Relaxed structures from a DFT study of gaseous CuCl(C2Me2); name: (2-butyne)chlorocopper

They can include metastable forms and fragments. An ion may have rearranged or come apart. Learned potentials proposed many of the starting structures.

The neutral form of CuCl(C2Me2) (4 C, 1 Cl, 1 Cu and 6 H atoms, singlet), relaxed in ωB97X-D3(BJ):
12
pbc="F F F"
Cu -0.955 -0.697 1.165
Cl -2.168 -1.576 2.635
C 1.392 -1.516 -0.555
C 0.481 -0.401 -0.251
C -0.156 0.637 -0.152
C -0.755 1.979 -0.22
H 2.094 -1.212 -1.335
H 1.956 -1.803 0.334
H 0.833 -2.385 -0.903
H -0.68 2.482 0.745
H -1.809 1.916 -0.493
H -0.232 2.576 -0.971

The cation of CuCl(C2Me2) (4 C, 1 Cl, 1 Cu and 6 H atoms, charge +1, doublet), relaxed in ωB97X-D3(BJ):
12
pbc="F F F"
Cu -0.893 -0.682 1.249
Cl -1.991 -1.513 2.761
C 1.37 -1.53 -0.586
C 0.482 -0.397 -0.28
C -0.159 0.642 -0.171
C -0.791 1.97 -0.218
H 2.03 -1.228 -1.401
H 1.98 -1.794 0.279
H 0.796 -2.401 -0.905
H -0.672 2.495 0.731
H -1.853 1.889 -0.457
H -0.299 2.549 -1.003

The anion of CuCl(C2Me2) (4 C, 1 Cl, 1 Cu and 6 H atoms, charge -1, doublet), relaxed in ωB97X-D3(BJ):
12
pbc="F F F"
Cu -0.579 -1.795 -0.214
Cl -1.046 -3.738 -1.057
C 0.763 0.882 -1.727
C 0.367 0.82 -0.295
C -0.154 -0.048 0.525
C -0.431 0.249 1.987
H 1.832 1.096 -1.838
H 0.556 -0.072 -2.233
H 0.218 1.67 -2.259
H -1.495 0.118 2.213
H -0.141 1.271 2.266
H 0.11 -0.452 2.632

The neutral form of Cu(C2Me2) (4 C, 1 Cu and 6 H atoms, doublet), relaxed in ωB97X-D3(BJ):
11
pbc="F F F"
Cu -1.454 -1.497 -0.192
C 1.637 -1.267 -0.173
C 0.492 -0.358 -0.051
C -0.38 0.475 0.063
C -1.339 1.574 0.212
H 1.63 -1.763 -1.145
H 1.603 -2.034 0.603
H 2.57 -0.708 -0.072
H -0.807 2.523 0.312
H -1.995 1.631 -0.658
H -1.958 1.425 1.099

The cation of Cu(C2Me2) (4 C, 1 Cu and 6 H atoms, charge +1, singlet), relaxed in ωB97X-D3(BJ):
11
pbc="F F F"
Cu -1.425 -1.486 -0.159
C 1.634 -1.257 -0.18
C 0.391 -0.473 -0.066
C -0.496 0.364 0.051
C -1.347 1.556 0.212
H 1.691 -1.77 -1.14
H 1.718 -1.985 0.628
H 2.475 -0.563 -0.108
H -0.691 2.425 0.307
H -1.991 1.703 -0.656
H -1.959 1.486 1.112

The anion of Cu(C2Me2) (4 C, 1 Cu and 6 H atoms, charge -1, singlet), relaxed in ωB97X-D3(BJ):
11
pbc="F F F"
Cu -4.648 2.862 0.293
C 2.218 -1.38 -0.127
C 0.977 -0.605 -0.058
C -0.041 0.03 -0.001
C -1.284 0.805 0.068
H 2.728 -1.219 -1.081
H 2.018 -2.45 -0.029
H 2.905 -1.092 0.674
H -1.231 1.704 -0.547
H -2.139 0.223 -0.28
H -1.503 1.123 1.089
